Relaxed surfaces of ZrRuH3 (Cmcm)

Miller indices refer to the conventional cell with roughly a = 3.7 Å, b = 10.6 Å, c = 4.5 Å. A slab's termination, or an adsorbate's site, needn't be the most stable one. Unless it was free, the lattice is the bulk crystal's, which may come from another functional.

A (010) slab with H4 beyond the crystal's formula (28 H, 8 Ru and 8 Zr atoms), relaxed in r2SCAN+rVV10:
44
Lattice="5.7951 0 0 1.1837 5.673 0 0 0 29.1849" pbc="T T F"
H 1.712 3.253 8.375
H 1.218 3.834 8.375
H 1.792 1.42 9.753
H 3.477 2.791 9.75
H 5.245 4.301 9.75
H 6.931 5.67 9.753
Zr 3.77 0.708 10.736
Zr 1.464 3.545 10.677
Ru 0.872 0.709 10.991
H 5.519 2.131 10.967
Ru 4.362 3.545 10.988
H 3.204 4.96 10.97
Ru 2.614 2.133 12.812
Ru 6.109 4.958 12.812
H 3.77 0.709 12.865
H 1.464 3.546 12.852
Zr 5.514 2.126 13.313
Zr 3.209 4.964 13.313
H 0.074 0.059 13.995
H 1.671 1.359 13.996
H 3.563 2.898 13.997
H 5.16 4.193 13.997
H 2.972 0.061 15.188
H 4.569 1.357 15.188
H 0.666 2.895 15.189
H 2.263 4.196 15.19
Zr 2.618 2.128 15.872
Zr 6.106 4.963 15.872
H 0.872 0.709 16.333
H 4.362 3.546 16.32
Ru 5.518 2.122 16.372
Ru 3.206 4.97 16.373
Ru 3.77 0.71 18.197
H 2.612 2.123 18.218
Ru 1.465 3.545 18.194
H 6.112 4.968 18.214
Zr 4.362 3.546 18.448
Zr 0.872 0.71 18.508
H 4.655 1.464 19.434
H 6.339 2.835 19.432
H 2.384 4.257 19.432
H 4.07 5.627 19.435
H 1.119 0.421 20.81
H 0.625 1.002 20.81

A (010) slab (24 H, 8 Ru and 8 Zr atoms), relaxed in r2SCAN+rVV10:
40
Lattice="5.7951 0 0 1.1837 5.673 0 0 0 26.8233" pbc="T T F"
H 2.927 0.024 8.56
H 4.613 1.395 8.559
H 0.621 2.86 8.56
H 2.308 4.231 8.56
Zr 2.618 2.128 9.534
Zr 6.107 4.964 9.534
H 0.872 0.71 9.779
Ru 5.515 2.128 9.8
H 4.362 3.546 9.78
Ru 3.209 4.964 9.8
Ru 3.77 0.709 11.629
Ru 1.465 3.546 11.629
H 2.617 2.128 11.677
H 6.107 4.964 11.677
Zr 0.872 0.709 12.133
Zr 4.362 3.546 12.134
H 4.718 1.48 12.814
H 6.311 2.775 12.814
H 2.413 4.317 12.814
H 4.005 5.612 12.814
H 1.82 1.48 14.009
H 3.413 2.774 14.009
H 5.31 4.317 14.009
H 6.903 5.611 14.009
Zr 3.77 0.709 14.69
Zr 1.464 3.545 14.69
H 5.514 2.127 15.146
H 3.209 4.964 15.146
Ru 0.872 0.709 15.194
Ru 4.361 3.546 15.194
H 3.77 0.709 17.044
Ru 2.617 2.127 17.023
H 1.464 3.545 17.043
Ru 6.106 4.964 17.023
Zr 5.514 2.128 17.289
Zr 3.208 4.963 17.289
H 0.029 0.023 18.264
H 1.716 1.394 18.264
H 3.518 2.86 18.263
H 5.205 4.231 18.263

A (010) slab (12 H, 4 Ru and 4 Zr atoms), relaxed in r2SCAN+rVV10:
20
Lattice="3.6554 0 0 0 4.4968 0 0 0 24.4554" pbc="T T F"
H 0 2.283 7.377
H 0 4.463 7.377
Zr 1.828 3.373 8.361
Ru 0 1.124 8.618
H 1.828 1.124 8.604
Ru 0 3.373 10.443
H 1.828 3.373 10.497
Zr 1.828 1.124 10.974
H 0 0.105 11.628
H 0 2.144 11.628
H 1.828 2.353 12.828
H 1.828 4.392 12.828
Zr 0 3.373 13.481
H 0 1.124 13.958
Ru 1.828 1.124 14.013
Ru 1.828 3.373 15.837
H 0 3.373 15.851
Zr 0 1.124 16.094
H 1.828 0.034 17.078
H 1.828 2.214 17.078

A (010) slab with RuZrH beyond the crystal's formula (34 H, 12 Ru and 12 Zr atoms), relaxed in r2SCAN+rVV10:
58
Lattice="5.7951 0 0 1.1837 5.673 0 0 0 29.7751" pbc="T T F"
H 1.773 1.451 7.384
H 3.455 2.818 7.385
H 5.272 4.276 7.384
H 6.953 5.643 7.385
Zr 1.466 3.547 8.329
Zr 3.771 0.71 8.409
Ru 0.874 0.711 8.622
H 5.505 2.12 8.593
Ru 4.363 3.547 8.622
H 3.221 4.974 8.592
H 3.772 0.71 10.471
Ru 2.523 2.246 10.47
Ru 6.203 4.848 10.47
Zr 5.499 2.115 10.927
Zr 3.226 4.977 10.923
H 0.091 0.032 11.64
H 1.659 1.385 11.64
H 3.539 2.92 11.64
H 5.184 4.178 11.64
H 2.964 0.054 12.813
H 4.572 1.361 12.813
H 0.643 2.878 12.819
H 2.289 4.216 12.82
Zr 2.604 2.145 13.511
Zr 6.121 4.947 13.511
H 0.872 0.71 14.003
Ru 5.51 2.124 13.996
H 4.362 3.545 14.003
Ru 3.213 4.967 14.001
Ru 3.774 0.713 15.779
H 2.617 2.127 15.772
Ru 1.46 3.542 15.774
H 6.106 4.964 15.772
Zr 0.886 0.692 16.264
Zr 4.348 3.562 16.264
H 4.712 1.475 16.962
H 6.321 2.782 16.962
H 2.384 4.293 16.955
H 4.03 5.632 16.956
H 1.83 1.452 18.135
H 3.398 2.805 18.135
H 5.284 4.332 18.135
H 6.929 5.59 18.135
Zr 3.785 0.722 18.848
Zr 1.447 3.532 18.852
Ru 0.966 0.591 19.306
H 5.513 2.126 19.304
Ru 4.265 3.661 19.306
H 3.779 0.717 21.182
Ru 2.615 2.126 21.153
H 1.452 3.535 21.183
Ru 6.105 4.962 21.153
Zr 5.513 2.126 21.366
Zr 3.208 4.963 21.446
H 0.035 0.019 22.39
H 1.716 1.385 22.391
H 3.515 2.867 22.39
H 5.196 4.233 22.391
